Relaxed point defects in Ta3Al2N (P4132)

Each is one defect in a periodic cell, named by the atoms that it adds and removes. Nearby atoms may have rearranged, and its site needn't be the most stable one. Unless it was free, the lattice is the bulk crystal's, which may come from another functional.

One interstitial Be atom (Al32BeN16Ta48), relaxed in r2SCAN with the lattice free:
97
Lattice="-7.0239 -7.0042 -7.0042 -7.0407 -7.0207 7.0375 -7.0576 7.021 7.021" pbc="T T T"
Ta -8.451 -7.325 -4.38
Ta -6.144 -5.585 -3.81
Ta -9.669 -4.959 -3.166
Al -11.039 -7.53 -2.974
N -7.915 -6.153 -2.611
Ta -4.937 -3.205 -2.612
Al -9.271 -2.275 -2.227
Ta -7.339 -4.4 -1.427
Al -11.802 -5.779 -1.224
N -6.153 -2.647 -0.861
N -13.14 -9.648 -0.818
Ta -9.081 -6.703 -0.816
N -13.151 -2.687 -0.797
Al -10.038 -4.025 -0.471
Ta -11.42 -8.463 -0.291
Ta -11.414 -1.451 -0.286
Ta -4.403 -1.464 -0.299
Ta -7.908 -2.109 0.359
Al -13.595 -13.543 0.49
Al -13.563 -6.535 0.532
Al -6.546 0.478 0.525
Ta -12.619 -10.862 0.925
N -9.701 -7.935 0.894
Ta -12.643 -3.851 0.917
Ta -5.556 -3.849 0.865
N -2.666 -0.952 0.938
N -9.664 -0.888 0.897
Al -15.321 -11.782 1.291
Al -15.317 -4.775 1.279
Al -8.283 -4.782 1.27
Ta -10.885 -6.153 1.453
Ta -10.879 0.863 1.456
Ta -3.863 0.852 1.478
Ta -10.222 -9.678 2.109
Ta -3.174 -2.666 2.101
Ta -10.261 -2.614 2.099
Al -12.798 -8.284 2.307
Al -5.779 -1.279 2.275
Al -12.83 -1.238 2.273
Ta -8.455 -7.361 2.532
N -11.497 -4.364 2.635
N -4.396 2.619 2.636
Ta -15.501 -7.356 2.672
Ta -8.477 -0.323 2.65
N -11.437 2.616 2.655
Al -14.559 -10.04 3.048
Al -14.582 -3.012 3.042
Al -7.533 -3.019 3.033
Ta -13.173 -5.611 3.247
Ta -5.959 -5.605 3.178
Ta -6.148 1.416 3.209
N -7.908 -5.15 3.4
Ta -9.673 2.061 3.836
Ta -16.725 -4.979 3.879
Ta -9.858 -4.928 3.855
Al -18.059 -7.547 4.049
Al -11.061 -0.507 4.025
Al -11.012 -7.505 4.057
N -14.949 -6.148 4.416
Ta -12.058 -3.155 4.415
Ta -4.932 -3.202 4.403
N -7.902 0.861 4.404
Ta -4.93 3.777 4.403
Be -7.908 -6.262 4.512
Al -16.335 -2.264 4.803
Al -9.321 -2.266 4.778
Ta -13.755 -7.915 4.993
Ta -13.762 -0.874 4.979
Ta -6.736 -0.933 4.953
Ta -14.397 -4.404 5.624
Ta -7.362 -4.282 5.611
Ta -7.366 2.63 5.576
Al -18.886 -5.79 5.773
Al -11.84 -5.782 5.814
Al -11.813 1.247 5.778
Ta -9.113 0.293 6.146
Ta -16.144 -6.726 6.182
N -13.208 -2.637 6.178
Ta -9.186 -6.729 6.337
Al -10.069 -4.02 6.545
Al -10.045 2.999 6.51
Al -17.1 -4.039 6.552
Ta -11.437 -1.453 6.725
Ta -14.958 -2.097 7.35
Ta -7.916 -2.078 7.369
Ta -7.925 4.91 7.366
Al -13.553 0.494 7.538
Ta -12.643 -3.845 7.93
N -9.667 -0.907 7.909
Al -15.339 -4.781 8.308
Ta -10.817 0.857 8.427
Ta -10.231 -2.659 9.117
Al -12.805 -1.274 9.292
N -11.378 2.637 9.635
Al -14.577 -3.024 10.049
Al -16.303 -2.223 11.81
Ta -13.688 -1.066 12
